Relaxed crystal structures

Ni3Cu2Al5 (P4/mmm), relaxed in r2SCAN:
{"group": "P4/mmm", "cell": {"a": 2.897, "c": 14.5}, "sites": [["Ni", "1a", 0, 0, 0], ["Cu", "2g", 0, 0, 0.2011], ["Ni", "2g", 0, 0, 0.4025], ["Al", "2h", 0.5, 0.5, 0.0962], ["Al", "2h", 0.5, 0.5, 0.307], ["Al", "1d", 0.5, 0.5, 0.5]]}

Ni3Cu2Ga5 (P4/mmm), relaxed in r2SCAN:
{"group": "P4/mmm", "cell": {"a": 2.928, "c": 14.458}, "sites": [["Ni", "1a", 0, 0, 0], ["Cu", "2g", 0, 0, 0.2013], ["Ni", "2g", 0, 0, 0.4023], ["Ga", "2h", 0.5, 0.5, 0.0962], ["Ga", "2h", 0.5, 0.5, 0.3071], ["Ga", "1d", 0.5, 0.5, 0.5]]}

Co2NiCuAl6 (P3m1), relaxed in r2SCAN:
{"group": "P3m1", "cell": {"a": 4.013, "c": 9.785}, "sites": [["Co", "1b", "1/3", "2/3", 0.078], ["Co", "1b", "1/3", "2/3", 0.575], ["Ni", "1c", "2/3", "1/3", 0.9314], ["Cu", "1c", "2/3", "1/3", 0.4326], ["Al", "1a", 0, 0, 0.0108], ["Al", "1a", 0, 0, 0.5298], ["Al", "1b", "1/3", "2/3", 0.3249], ["Al", "1b", "1/3", "2/3", 0.8289], ["Al", "1c", "2/3", "1/3", 0.1752], ["Al", "1c", "2/3", "1/3", 0.6848]]}

Rh4CuZn5 (P4/m), relaxed in r2SCAN:
{"group": "P4/m", "cell": {"a": 6.569, "c": 3.051}, "sites": [["Cu", "1a", 0, 0, 0], ["Rh", "4j", 0.3906, 0.1979, 0], ["Zn", "1d", 0.5, 0.5, 0.5], ["Zn", "4k", 0.0997, 0.3033, 0.5]]}

Rh4CuCd5 (P4/m), relaxed in r2SCAN:
{"group": "P4/m", "cell": {"a": 7.042, "c": 3.257}, "sites": [["Cu", "1a", 0, 0, 0], ["Rh", "4j", 0.3962, 0.1971, 0], ["Cd", "1d", 0.5, 0.5, 0.5], ["Cd", "4k", 0.1005, 0.2995, 0.5]]}

Pt4Cu5Zn (P4/m), relaxed in r2SCAN:
{"group": "P4/m", "cell": {"a": 6.105, "c": 3.554}, "sites": [["Cu", "1a", 0, 0, 0], ["Pt", "4j", 0.3944, 0.1952, 0], ["Zn", "1d", 0.5, 0.5, 0.5], ["Cu", "4k", 0.0958, 0.2903, 0.5]]}

Pt7Cu2Zn11 (P4/mmm), relaxed in r2SCAN:
{"group": "P4/mmm", "cell": {"a": 3.943, "c": 17.86}, "sites": [["Pt", "1a", 0, 0, 0], ["Zn", "1c", 0.5, 0.5, 0], ["Pt", "2g", 0, 0, 0.2038], ["Pt", "2h", 0.5, 0.5, 0.2036], ["Pt", "2g", 0, 0, 0.4022], ["Cu", "2h", 0.5, 0.5, 0.4023], ["Zn", "4i", 0, 0.5, 0.1039], ["Zn", "4i", 0, 0.5, 0.3038], ["Zn", "2e", 0, 0.5, 0.5]]}

Ni3Cu2Al5 (R-3m), relaxed in r2SCAN:
{"group": "R-3m", "cell": {"a": 4.092, "c": 25.117}, "sites": [["Ni", "3a", 0, 0, 0], ["Ni", "6c", 0, 0, 0.1992], ["Cu", "6c", 0, 0, 0.3992], ["Al", "6c", 0, 0, 0.1013], ["Al", "6c", 0, 0, 0.2993], ["Al", "3b", 0, 0, 0.5]]}

Ni2PtCu2Al5 (P4/mmm), relaxed in r2SCAN:
{"group": "P4/mmm", "cell": {"a": 2.942, "c": 14.711}, "sites": [["Pt", "1a", 0, 0, 0], ["Cu", "2g", 0, 0, 0.2125], ["Ni", "2g", 0, 0, 0.4054], ["Al", "2h", 0.5, 0.5, 0.11], ["Al", "2h", 0.5, 0.5, 0.3132], ["Al", "1d", 0.5, 0.5, 0.5]]}

Ni2PtCu2Al5 (R-3m), relaxed in r2SCAN:
{"group": "R-3m", "cell": {"a": 4.153, "c": 25.591}, "sites": [["Pt", "3a", 0, 0, 0], ["Ni", "6c", 0, 0, 0.1991], ["Cu", "6c", 0, 0, 0.4016], ["Al", "6c", 0, 0, 0.1038], ["Al", "6c", 0, 0, 0.2962], ["Al", "3b", 0, 0, 0.5]]}

Ni2PtCu2Al5 (P3m1), relaxed in r2SCAN:
{"group": "P3m1", "cell": {"a": 4.037, "c": 10.006}, "sites": [["Ni", "1b", "1/3", "2/3", 0.085], ["Ni", "1b", "1/3", "2/3", 0.5798], ["Pt", "1c", "2/3", "1/3", 0.9314], ["Cu", "1c", "2/3", "1/3", 0.4388], ["Cu", "1b", "1/3", "2/3", 0.3305], ["Al", "1a", 0, 0, 0.028], ["Al", "1a", 0, 0, 0.5022], ["Al", "1b", "1/3", "2/3", 0.8261], ["Al", "1c", "2/3", "1/3", 0.1964], ["Al", "1c", "2/3", "1/3", 0.6798]]}
